Relaxed structures: Pnma BaCu2S2(001) on F-43m InP(110)

2 cells of BaCu2S2(001) on 3 of InP(110), with [010] along [1-10]; the film is strained by +4.0% and −3.9% in the plane and +0.5% along its normal. The learned potential PET-MAD placed the film on the substrate, for up to three pairs of terminations. DFT then relaxed up to 6 Å on each side of the interface, with the rest of the substrate held and the rest of the film rigid, and the same atoms of each slab alone.

The interface (20 Ba, 40 Cu, 33 In, 33 P and 40 S atoms), relaxed in r2SCAN+rVV10:
166
Lattice="4.162 0 0 0 17.658 0 0 0 61.44" pbc="T T F"
P 2.079 4.235 6.933
P 2.079 10.121 6.933
P 2.079 16.007 6.933
In 4.16 5.468 7.594
In 4.16 11.354 7.594
In 4.16 17.24 7.594
In 2.084 2.93 9.154
In 2.084 8.816 9.154
In 2.084 14.702 9.154
P 0.002 1.466 9.254
P 0.002 7.352 9.254
P 0.002 13.238 9.254
P 2.082 4.383 11.288
In 0.002 5.865 11.348
P 2.082 10.269 11.288
In 0.002 11.752 11.348
P 2.082 16.155 11.288
In 0.002 17.637 11.348
P 0 1.472 13.394
In 2.081 2.943 13.394
P 0 7.357 13.394
In 2.081 8.829 13.394
P 0 13.243 13.394
In 2.081 14.715 13.394
In 0 0 15.475
P 2.081 4.415 15.475
In 0 5.886 15.475
P 2.081 10.3 15.475
In 0 11.772 15.475
P 2.081 16.186 15.475
P 0 1.472 17.556
In 2.081 2.943 17.556
P 0 7.357 17.556
In 2.081 8.829 17.556
P 0 13.243 17.556
In 2.081 14.715 17.556
In 0 0 19.637
P 2.081 4.415 19.637
In 0 5.886 19.637
P 2.081 10.3 19.637
In 0 11.772 19.637
P 2.081 16.186 19.637
P 0 1.472 21.718
In 2.081 2.943 21.718
P 0 7.357 21.718
In 2.081 8.829 21.718
P 0 13.243 21.718
In 2.081 14.715 21.718
P 2.098 4.62 23.581
In 0.012 17.484 23.725
In 0.006 6.005 23.813
P 2.02 10.311 23.881
In 4.11 11.823 23.893
P 2.091 16.025 23.926
In 2.276 2.915 25.349
P 0.182 1.532 25.545
P 3.975 7.395 25.91
In 1.908 8.873 26.031
P 0.008 13.179 26.153
In 2.104 14.731 26.23
P 1.676 4.064 27.553
In 3.82 5.594 27.675
In 0.698 1.631 28.061
In 4.052 11.566 28.2
P 1.973 10.027 28.331
P 2.755 0.298 28.629
Cu 2.785 15.735 28.644
S 0.743 15.081 29.446
Cu 1.953 4.684 29.697
S 0.59 6.49 29.864
Cu 1.14 8.679 29.923
Cu 1.304 17.212 30.224
Cu 1.047 13.034 30.335
Cu 3.114 9.959 30.625
Cu 3.364 1.076 30.652
S 3.121 12.261 30.713
S 2.949 3.293 31.073
Cu 0.838 3.844 31.834
S 0.667 9.255 32.141
Ba 2.791 6.703 32.248
Ba 2.956 15.306 32.172
S 0.673 0.239 32.252
Ba 2.805 11.141 33.75
Ba 2.802 2.125 33.895
S 0.756 4.772 33.949
S 0.784 13.602 33.969
Cu 0.715 8.525 34.416
Cu 0.725 17.122 34.402
Cu 2.798 5.334 35.212
S 2.8 7.656 35.179
Cu 2.798 14.163 35.212
S 2.8 16.485 35.179
S 0.718 1.539 36.104
Cu 0.718 3.862 36.072
S 0.718 10.368 36.104
Cu 0.718 12.691 36.072
Cu 2.8 0.766 36.849
Cu 2.8 9.595 36.849
S 2.802 4.459 37.37
Ba 0.719 6.981 37.444
S 2.802 13.288 37.37
Ba 0.719 15.809 37.444
Ba 0.717 2.562 39.026
Ba 0.717 11.39 39.026
S 2.8 0.047 39.097
S 2.8 8.876 39.097
Cu 2.799 5.175 39.619
Cu 2.799 14.004 39.619
S 0.718 5.954 40.365
Cu 0.717 8.277 40.398
S 0.718 14.783 40.365
Cu 0.717 17.106 40.398
Cu 2.797 0.918 41.26
S 2.8 3.242 41.289
Cu 2.797 9.747 41.26
S 2.8 12.071 41.289
Cu 0.718 4.017 42.034
Cu 0.718 12.846 42.034
S 0.716 0.321 42.556
Ba 2.798 6.629 42.632
S 0.716 9.15 42.556
Ba 2.798 15.458 42.632
Ba 2.8 2.22 44.211
Ba 2.8 11.049 44.211
S 0.718 4.733 44.288
S 0.718 13.562 44.288
Cu 0.72 8.437 44.809
Cu 0.72 17.266 44.809
Cu 2.798 5.334 45.586
S 2.8 7.656 45.552
Cu 2.798 14.163 45.586
S 2.8 16.485 45.552
Cu 0.718 3.862 46.446
Cu 0.718 12.691 46.446
S 0.718 1.539 46.477
S 0.718 10.368 46.477
Cu 2.8 0.766 47.223
Cu 2.8 9.595 47.223
S 2.802 4.459 47.744
S 2.802 13.288 47.744
Ba 0.719 6.981 47.817
Ba 0.719 15.809 47.817
Ba 0.72 2.54 49.372
Ba 0.72 11.369 49.372
S 2.801 0.017 49.455
S 2.801 8.846 49.455
Cu 2.799 5.21 49.955
Cu 2.799 14.039 49.955
S 0.719 5.974 50.741
S 0.719 14.803 50.741
Cu 0.723 8.318 50.8
Cu 0.723 17.147 50.8
Cu 2.799 0.878 51.615
S 2.804 3.209 51.562
Cu 2.799 9.707 51.615
S 2.804 12.038 51.562
Cu 0.72 4.108 52.31
Cu 0.72 12.937 52.31
S 0.72 0.293 52.985
S 0.72 9.122 52.985
Ba 2.799 6.58 53.081
Ba 2.799 15.409 53.081
Ba 2.806 2.45 54.394
Ba 2.806 11.279 54.394
S 0.721 4.674 54.524
S 0.721 13.503 54.524

The strained slab of Pnma BaCu2S2(001) alone (20 Ba, 40 Cu and 40 S atoms), relaxed in r2SCAN+rVV10:
100
Lattice="4.162 0 0 0 17.658 0 0 0 40.32" pbc="T T F"
S 0.714 15.399 7.337
Cu 2.794 16.109 7.645
Cu 2.777 5.039 8.108
S 0.695 6.064 8.071
Cu 0.545 13.492 8.484
Cu 0.703 17.005 8.775
Cu 0.687 3.818 9.005
Cu 0.689 8.011 8.967
S 2.767 2.927 9.117
S 2.752 12.45 9.243
Cu 2.782 0.672 9.425
Cu 0.669 11.319 9.528
S 0.684 0.276 10.719
S 0.686 9.319 10.666
Ba 2.768 6.584 10.841
Ba 2.748 15.227 10.812
Ba 2.762 11.144 12.245
Ba 2.763 2.325 12.287
S 0.684 4.775 12.468
S 0.677 13.61 12.506
Cu 0.681 8.575 12.947
Cu 0.681 17.243 12.923
Cu 2.761 5.368 13.725
S 2.762 7.689 13.691
Cu 2.761 14.197 13.725
S 2.762 16.518 13.691
S 0.68 1.572 14.616
Cu 0.681 3.895 14.584
S 0.68 10.401 14.616
Cu 0.681 12.724 14.584
Cu 2.762 0.799 15.361
Cu 2.762 9.629 15.361
S 2.764 4.492 15.882
S 2.764 13.321 15.882
Ba 0.681 7.014 15.956
Ba 0.681 15.843 15.956
Ba 0.68 2.595 17.538
Ba 0.68 11.424 17.538
S 2.762 0.081 17.609
S 2.762 8.91 17.609
Cu 2.761 5.208 18.131
Cu 2.761 14.037 18.131
S 0.68 5.987 18.877
Cu 0.68 8.31 18.91
S 0.68 14.817 18.877
Cu 0.68 17.139 18.91
Cu 2.76 0.952 19.772
S 2.763 3.276 19.801
Cu 2.76 9.781 19.772
S 2.763 12.105 19.801
Cu 0.681 4.05 20.546
Cu 0.681 12.879 20.546
S 0.678 0.354 21.068
Ba 2.76 6.662 21.144
S 0.678 9.183 21.068
Ba 2.76 15.491 21.144
Ba 2.762 2.253 22.723
Ba 2.762 11.082 22.723
S 0.681 4.766 22.8
S 0.681 13.595 22.8
Cu 0.682 8.47 23.321
Cu 0.682 17.299 23.321
Cu 2.761 5.368 24.098
S 2.762 7.689 24.064
Cu 2.761 14.197 24.098
S 2.762 16.518 24.064
S 0.68 1.572 24.989
Cu 0.681 3.895 24.957
S 0.68 10.401 24.989
Cu 0.681 12.724 24.957
Cu 2.762 0.799 25.735
Cu 2.762 9.629 25.735
S 2.764 4.492 26.255
Ba 0.681 7.014 26.329
S 2.764 13.321 26.255
Ba 0.681 15.843 26.329
Ba 0.682 2.573 27.884
Ba 0.682 11.402 27.884
S 2.764 0.05 27.966
S 2.764 8.879 27.966
Cu 2.761 5.243 28.467
Cu 2.761 14.072 28.467
S 0.681 6.007 29.253
Cu 0.685 8.351 29.312
S 0.681 14.836 29.253
Cu 0.685 17.18 29.312
Cu 2.761 0.911 30.127
S 2.766 3.243 30.074
Cu 2.761 9.74 30.127
S 2.766 12.072 30.074
Cu 0.682 4.141 30.822
Cu 0.682 12.97 30.822
S 0.682 0.326 31.496
S 0.682 9.155 31.496
Ba 2.761 6.613 31.593
Ba 2.761 15.442 31.593
Ba 2.768 2.483 32.906
Ba 2.768 11.312 32.906
S 0.684 4.707 33.035
S 0.684 13.536 33.035

The interface (20 Ba, 40 Cu, 33 In, 33 P and 40 S atoms), relaxed in r2SCAN+rVV10:
166
Lattice="4.162 0 0 0 17.658 0 0 0 60.48" pbc="T T F"
P 2.079 4.235 6.545
P 2.079 10.121 6.545
P 2.079 16.007 6.545
In 4.16 5.468 7.206
In 4.16 11.354 7.206
In 4.16 17.24 7.206
In 2.084 2.93 8.765
In 2.084 8.816 8.765
In 2.084 14.702 8.765
P 0.002 1.466 8.865
P 0.002 7.352 8.865
P 0.002 13.238 8.865
P 2.082 4.383 10.899
P 2.082 10.269 10.899
P 2.082 16.155 10.899
In 0.002 5.865 10.959
In 0.002 11.752 10.959
In 0.002 17.637 10.959
P 0 1.472 13.005
In 2.081 2.943 13.005
P 0 7.357 13.005
In 2.081 8.829 13.005
P 0 13.243 13.005
In 2.081 14.715 13.005
In 0 0 15.086
P 2.081 4.415 15.086
In 0 5.886 15.086
P 2.081 10.3 15.086
In 0 11.772 15.086
P 2.081 16.186 15.086
P 0 1.472 17.167
In 2.081 2.943 17.167
P 0 7.357 17.167
In 2.081 8.829 17.167
P 0 13.243 17.167
In 2.081 14.715 17.167
In 0 0 19.248
P 2.081 4.415 19.248
In 0 5.886 19.248
P 2.081 10.3 19.248
In 0 11.772 19.248
P 2.081 16.186 19.248
P 0 1.472 21.329
In 2.081 2.943 21.329
P 0 7.357 21.329
In 2.081 8.829 21.329
P 0 13.243 21.329
In 2.081 14.715 21.329
In 4.131 17.486 23.223
P 2.081 4.585 23.287
P 2.058 16.068 23.45
In 0.003 6.02 23.508
P 2.094 10.239 23.525
In 0.016 11.768 23.48
P 4.065 1.652 24.936
In 1.978 3.026 25.237
P 0.061 13.276 25.638
In 2.119 8.75 25.679
In 2.141 14.762 25.686
P 0.013 7.198 25.821
In 0.11 0.136 26.802
P 2.185 16.569 27.542
P 1.825 3.684 27.622
In 3.873 5.147 27.583
In 0.154 11.688 27.651
P 2.234 10.191 27.838
Cu 2.279 2.835 29.71
Cu 2.423 11.548 29.822
S 2.719 5.896 29.948
Ba 0.441 8.293 29.863
Cu 0.299 13.171 29.984
S 2.38 14.13 30.143
Ba 0.27 16.531 30.172
Cu 0.677 4.796 30.435
S 0.194 2.538 30.719
S 0.344 11.131 31.004
Cu 2.394 6.333 32.19
S 2.441 8.682 32.177
S 2.369 17.523 32.155
Cu 2.379 15.066 32.259
Cu 0.292 0.571 32.886
Cu 0.358 9.427 32.875
Ba 2.402 3.199 33.236
S 0.366 5.665 33.313
Ba 2.418 12.051 33.305
S 0.315 14.551 33.363
Ba 2.42 7.658 35.004
Ba 2.42 16.486 35.004
S 0.341 1.343 35.075
S 0.341 10.172 35.075
Cu 0.34 5.044 35.597
Cu 0.34 13.873 35.597
S 2.421 4.265 36.343
S 2.421 13.094 36.343
Cu 2.42 1.942 36.377
Cu 2.42 10.771 36.377
Cu 0.338 0.472 37.238
Cu 0.338 9.301 37.238
S 0.341 6.977 37.268
S 0.341 15.806 37.268
Cu 2.421 6.202 38.012
Cu 2.421 15.031 38.012
S 2.419 1.069 38.534
S 2.419 9.898 38.534
Ba 0.339 3.59 38.611
Ba 0.339 12.419 38.611
Ba 0.341 7.999 40.189
Ba 0.341 16.828 40.189
S 2.421 5.486 40.266
S 2.421 14.315 40.266
Cu 2.423 1.782 40.787
Cu 2.423 10.611 40.787
S 0.341 2.563 41.531
S 0.341 11.393 41.531
Cu 0.339 4.885 41.564
Cu 0.339 13.714 41.564
Cu 2.421 6.357 42.424
Cu 2.421 15.186 42.424
S 2.421 8.68 42.455
S 2.421 17.509 42.455
Cu 0.341 0.624 43.201
Cu 0.341 9.453 43.201
S 0.343 5.76 43.722
S 0.343 14.589 43.722
Ba 2.422 3.239 43.795
Ba 2.422 12.068 43.795
S 0.341 1.343 45.448
Ba 2.42 7.658 45.377
S 0.341 10.172 45.448
Ba 2.42 16.486 45.377
Cu 0.34 5.044 45.97
Cu 0.34 13.873 45.97
Cu 2.42 1.942 46.75
S 2.421 4.265 46.717
Cu 2.42 10.771 46.75
S 2.421 13.094 46.717
Cu 0.338 0.472 47.611
S 0.341 6.977 47.641
Cu 0.338 9.301 47.611
S 0.341 15.806 47.641
Cu 2.421 6.202 48.385
Cu 2.421 15.031 48.385
S 2.419 1.069 48.908
S 2.419 9.898 48.908
Ba 0.339 3.59 48.984
Ba 0.339 12.419 48.984
S 2.42 5.528 50.615
Ba 0.34 7.944 50.622
S 2.42 14.357 50.615
Ba 0.34 16.773 50.622
Cu 2.423 1.799 51.094
Cu 2.423 10.628 51.094
S 0.34 2.624 51.824
Cu 0.332 5.015 51.809
S 0.34 11.453 51.824
Cu 0.332 13.844 51.809
S 2.418 0.05 53.186
S 2.418 8.879 53.186
Cu 0.336 0.798 53.331
Cu 0.336 9.627 53.331
Cu 2.426 6.71 53.703
Cu 2.426 15.539 53.703
Ba 2.42 3.499 53.928
Ba 2.42 12.328 53.928
S 0.343 5.737 53.991
S 0.343 14.566 53.991

The strained slab of Pnma BaCu2S2(001) alone (20 Ba, 40 Cu and 40 S atoms), relaxed in r2SCAN+rVV10:
100
Lattice="4.162 0 0 0 17.658 0 0 0 38.4" pbc="T T F"
S 2.557 6.148 6.997
S 2.554 14.964 7.005
Ba 0.346 8.508 7.226
Ba 0.342 17.324 7.228
Cu 2.12 3.966 7.527
Cu 2.155 12.763 7.521
S 0.189 2.892 7.995
S 0.205 11.716 7.982
Cu 0.011 5.18 8.417
Cu 0.024 13.998 8.421
Cu 2.069 6.476 9.197
Cu 2.08 15.31 9.201
S 2.393 0.058 9.45
S 2.395 8.888 9.449
Cu 0.309 0.535 10.273
Cu 0.311 9.358 10.275
Ba 2.369 3.246 10.6
Ba 2.376 12.072 10.599
S 0.377 14.635 10.649
S 0.368 5.81 10.652
Ba 2.409 7.682 12.309
Ba 2.409 16.511 12.309
S 0.33 1.367 12.38
S 0.33 10.197 12.38
Cu 0.329 5.069 12.902
Cu 0.329 13.898 12.902
S 2.41 4.29 13.648
S 2.41 13.119 13.648
Cu 2.409 1.967 13.682
Cu 2.409 10.796 13.682
Cu 0.328 0.496 14.543
Cu 0.328 9.325 14.543
S 0.33 7.002 14.572
S 0.33 15.831 14.572
Cu 2.411 6.227 15.317
Cu 2.411 15.056 15.317
S 2.408 1.094 15.839
S 2.408 9.923 15.839
Ba 0.328 3.615 15.915
Ba 0.328 12.444 15.915
Ba 0.33 8.024 17.494
Ba 0.33 16.853 17.494
S 2.41 5.511 17.571
S 2.41 14.34 17.571
Cu 2.412 1.807 18.092
Cu 2.412 10.636 18.092
S 0.33 2.588 18.835
S 0.33 11.417 18.835
Cu 0.328 4.91 18.869
Cu 0.328 13.739 18.869
Cu 2.411 6.382 19.729
Cu 2.411 15.211 19.729
S 2.41 8.705 19.76
S 2.41 17.534 19.76
Cu 0.33 0.649 20.506
Cu 0.33 9.478 20.506
S 0.332 5.785 21.027
S 0.332 14.614 21.027
Ba 2.411 3.264 21.1
Ba 2.411 12.093 21.1
Ba 2.409 7.682 22.682
Ba 2.409 16.511 22.682
S 0.33 1.367 22.753
S 0.33 10.197 22.753
Cu 0.329 5.069 23.275
Cu 0.329 13.898 23.275
S 2.41 4.29 24.021
S 2.41 13.119 24.021
Cu 2.409 1.967 24.055
Cu 2.409 10.796 24.055
Cu 0.328 0.496 24.916
S 0.33 7.002 24.946
Cu 0.328 9.325 24.916
S 0.33 15.831 24.946
Cu 2.411 6.227 25.69
Cu 2.411 15.056 25.69
S 2.408 1.094 26.212
S 2.408 9.923 26.212
Ba 0.328 3.615 26.289
Ba 0.328 12.444 26.289
S 2.409 5.553 27.92
Ba 0.329 7.969 27.927
S 2.409 14.382 27.92
Ba 0.329 16.798 27.927
Cu 2.413 1.824 28.399
Cu 2.413 10.653 28.399
S 0.33 2.649 29.129
Cu 0.322 5.04 29.113
S 0.33 11.478 29.129
Cu 0.322 13.868 29.113
S 2.407 0.075 30.49
S 2.407 8.904 30.49
Cu 0.326 0.823 30.636
Cu 0.326 9.652 30.636
Cu 2.415 6.734 31.008
Cu 2.415 15.563 31.008
Ba 2.409 3.523 31.233
Ba 2.409 12.353 31.233
S 0.332 5.761 31.296
S 0.332 14.59 31.296

The interface (20 Ba, 40 Cu, 33 In, 33 P and 40 S atoms), relaxed in r2SCAN+rVV10:
166
Lattice="4.162 0 0 0 17.658 0 0 0 64" pbc="T T F"
P 2.079 4.235 7.621
P 2.079 10.121 7.621
P 2.079 16.007 7.621
In 4.16 5.468 8.282
In 4.16 11.354 8.282
In 4.16 17.24 8.282
In 2.084 2.93 9.841
In 2.084 8.816 9.841
In 2.084 14.702 9.841
P 0.002 1.466 9.941
P 0.002 7.352 9.941
P 0.002 13.238 9.941
P 2.082 4.383 11.975
In 0.002 5.865 12.035
P 2.082 10.269 11.975
In 0.002 11.752 12.035
P 2.082 16.155 11.975
In 0.002 17.637 12.035
P 0 1.472 14.081
In 2.081 2.943 14.081
P 0 7.357 14.081
In 2.081 8.829 14.081
P 0 13.243 14.081
In 2.081 14.715 14.081
In 0 0 16.162
P 2.081 4.415 16.162
In 0 5.886 16.162
P 2.081 10.3 16.162
In 0 11.772 16.162
P 2.081 16.186 16.162
P 0 1.472 18.243
In 2.081 2.943 18.243
P 0 7.357 18.243
In 2.081 8.829 18.243
P 0 13.243 18.243
In 2.081 14.715 18.243
In 0 0 20.324
P 2.081 4.415 20.324
In 0 5.886 20.324
P 2.081 10.3 20.324
In 0 11.772 20.324
P 2.081 16.186 20.324
P 0 1.472 22.405
In 2.081 2.943 22.405
P 0 7.357 22.405
In 2.081 8.829 22.405
P 0 13.243 22.405
In 2.081 14.715 22.405
In 4.16 5.798 24.434
P 2.08 10.297 24.448
In 4.161 11.755 24.415
P 2.079 16.242 24.483
In 4.16 0.064 24.573
P 2.079 4.314 24.574
P 4.161 13.352 26.373
P 4.158 7.376 26.468
In 2.077 8.821 26.515
In 2.08 14.799 26.594
In 2.079 2.858 26.747
P 4.16 1.353 26.843
In 4.157 11.47 27.961
In 4.155 5.692 28.299
P 2.075 10.228 28.608
In 4.16 17.166 28.807
P 2.075 4.428 28.856
P 2.079 15.731 28.91
S 0.02 0.207 31.309
Ba 2.121 2.49 31.488
S 4.155 8.775 31.471
Ba 2.11 11.058 31.615
Ba 2.062 15.723 32.628
Ba 2.048 6.891 32.801
S 0.078 4.388 32.939
S 0.1 13.24 32.883
Cu 4.134 0.567 33.637
Cu 4.132 9.312 33.681
S 2.046 1.421 34.318
S 2.032 10.243 34.448
Cu 1.711 3.74 34.457
Cu 1.667 12.592 34.466
Cu 3.768 14.002 34.983
Cu 3.812 5.141 35.052
S 4.128 16.316 35.12
S 4.126 7.452 35.234
Cu 2.048 8.222 35.983
Cu 2.049 17.013 35.953
S 2.108 4.552 36.544
S 2.112 13.427 36.539
Ba 4.106 2.029 36.589
Ba 4.099 10.88 36.612
S 2.084 0.11 38.226
Ba 0.002 6.425 38.155
S 2.084 8.939 38.226
Ba 0.002 15.254 38.155
Cu 2.083 3.812 38.748
Cu 2.083 12.641 38.748
Cu 0.001 0.71 39.528
S 0.002 3.032 39.494
Cu 0.001 9.539 39.528
S 0.002 11.861 39.494
S 2.084 5.744 40.419
Cu 2.082 8.068 40.389
S 2.084 14.573 40.419
Cu 2.082 16.897 40.389
Cu 0.003 4.97 41.163
Cu 0.003 13.799 41.163
S 0 8.666 41.685
S 0 17.495 41.685
Ba 2.082 2.357 41.761
Ba 2.082 11.187 41.761
Ba 2.084 6.767 43.34
Ba 2.084 15.596 43.34
S 0.002 4.254 43.417
S 0.002 13.083 43.417
Cu 0.004 0.55 43.938
Cu 0.004 9.379 43.938
S 2.084 1.331 44.681
Cu 2.082 3.652 44.715
S 2.084 10.16 44.681
Cu 2.082 12.481 44.715
Cu 0.003 5.124 45.575
S 0.002 7.448 45.606
Cu 0.003 13.953 45.575
S 0.002 16.277 45.606
Cu 2.084 8.22 46.352
Cu 2.084 17.049 46.352
Ba 0.003 2.006 46.946
S 2.086 4.528 46.873
Ba 0.003 10.835 46.946
S 2.086 13.357 46.873
Ba 0.002 6.425 48.528
Ba 0.002 15.254 48.528
S 2.084 0.11 48.599
S 2.084 8.939 48.599
Cu 2.083 3.812 49.121
Cu 2.083 12.641 49.121
Cu 0.001 0.71 49.901
S 0.002 3.032 49.868
Cu 0.001 9.539 49.901
S 0.002 11.861 49.868
S 2.084 5.744 50.792
Cu 2.082 8.068 50.762
S 2.084 14.573 50.792
Cu 2.082 16.897 50.762
Cu 0.003 4.97 51.536
Cu 0.003 13.799 51.536
S 0.003 8.677 52.05
S 0.003 17.506 52.05
Ba 2.083 2.274 52.079
Ba 2.083 11.103 52.079
Ba 2.084 6.923 53.685
Ba 2.084 15.752 53.685
S 0.006 4.202 53.774
S 0.006 13.031 53.774
Cu 0.003 0.783 54.47
Cu 0.003 9.612 54.47
Cu 2.089 3.651 54.775
Cu 2.089 12.48 54.775
S 2.085 1.379 55.116
S 2.085 10.209 55.116
Cu 0.001 5.361 55.579
Cu 0.001 14.19 55.579
S 0.004 7.354 56.335
S 0.004 16.183 56.335
Cu 2.085 8.278 56.409
Cu 2.085 17.107 56.409

The strained slab of Pnma BaCu2S2(001) alone (20 Ba, 40 Cu and 40 S atoms), relaxed in r2SCAN+rVV10:
100
Lattice="4.162 0 0 0 17.658 0 0 0 38.4" pbc="T T F"
S 0.002 0.025 6.687
S 0.002 8.854 6.687
Ba 2.106 2.242 6.848
Ba 2.106 11.07 6.847
Ba 2.054 6.927 8.085
Ba 2.054 15.756 8.084
S 0.105 4.391 8.151
S 0.105 13.219 8.151
Cu 4.146 0.526 8.918
Cu 4.146 9.356 8.918
S 2.053 1.422 9.672
Cu 1.689 3.748 9.729
S 2.053 10.252 9.672
Cu 1.69 12.578 9.728
Cu 3.807 5.143 10.284
Cu 3.807 13.972 10.283
S 4.138 7.469 10.483
S 4.138 16.298 10.483
Cu 2.06 8.175 11.284
Cu 2.06 17.003 11.284
S 2.124 4.56 11.813
S 2.124 13.389 11.813
Ba 4.119 2.024 11.884
Ba 4.119 10.853 11.884
Ba 0.019 6.403 13.438
Ba 0.019 15.232 13.438
S 2.102 0.088 13.509
S 2.102 8.917 13.509
Cu 2.101 3.79 14.031
Cu 2.101 12.619 14.031
Cu 0.019 0.688 14.811
S 0.02 3.01 14.778
Cu 0.019 9.517 14.811
S 0.02 11.839 14.778
S 2.102 5.722 15.702
Cu 2.099 8.046 15.672
S 2.102 14.551 15.702
Cu 2.099 16.875 15.672
Cu 0.02 4.948 16.446
Cu 0.02 13.777 16.446
Ba 2.1 2.336 17.045
S 0.018 8.644 16.969
Ba 2.1 11.165 17.045
S 0.018 17.473 16.969
Ba 2.102 6.745 18.624
Ba 2.102 15.574 18.624
S 0.02 4.232 18.7
S 0.02 13.061 18.7
Cu 0.022 0.528 19.221
Cu 0.022 9.357 19.221
S 2.102 1.309 19.965
Cu 2.1 3.63 19.998
S 2.102 10.138 19.965
Cu 2.1 12.459 19.998
Cu 0.02 5.103 20.858
S 0.02 7.426 20.89
Cu 0.02 13.931 20.858
S 0.02 16.255 20.89
Cu 2.102 8.198 21.635
Cu 2.102 17.027 21.635
Ba 0.021 1.984 22.23
S 2.104 4.506 22.156
Ba 0.021 10.813 22.23
S 2.104 13.335 22.156
Ba 0.019 6.403 23.811
Ba 0.019 15.232 23.811
S 2.102 0.088 23.883
S 2.102 8.917 23.883
Cu 2.101 3.79 24.404
Cu 2.101 12.619 24.404
Cu 0.019 0.688 25.184
S 0.02 3.01 25.151
Cu 0.019 9.517 25.184
S 0.02 11.839 25.151
Cu 2.099 8.046 26.046
Cu 2.099 16.875 26.046
S 2.102 5.722 26.075
S 2.102 14.551 26.075
Cu 0.02 4.948 26.819
Cu 0.02 13.777 26.819
S 0.021 8.655 27.333
S 0.021 17.484 27.333
Ba 2.101 2.252 27.362
Ba 2.101 11.081 27.362
Ba 2.101 6.901 28.969
Ba 2.101 15.73 28.969
S 0.023 4.181 29.058
S 0.023 13.01 29.058
Cu 0.021 0.761 29.753
Cu 0.021 9.59 29.753
Cu 2.107 3.629 30.058
Cu 2.107 12.458 30.058
S 2.103 1.357 30.399
S 2.103 10.187 30.399
Cu 0.019 5.339 30.863
Cu 0.019 14.168 30.863
S 0.021 7.333 31.619
S 0.021 16.162 31.619
Cu 2.103 8.256 31.693
Cu 2.103 17.085 31.693
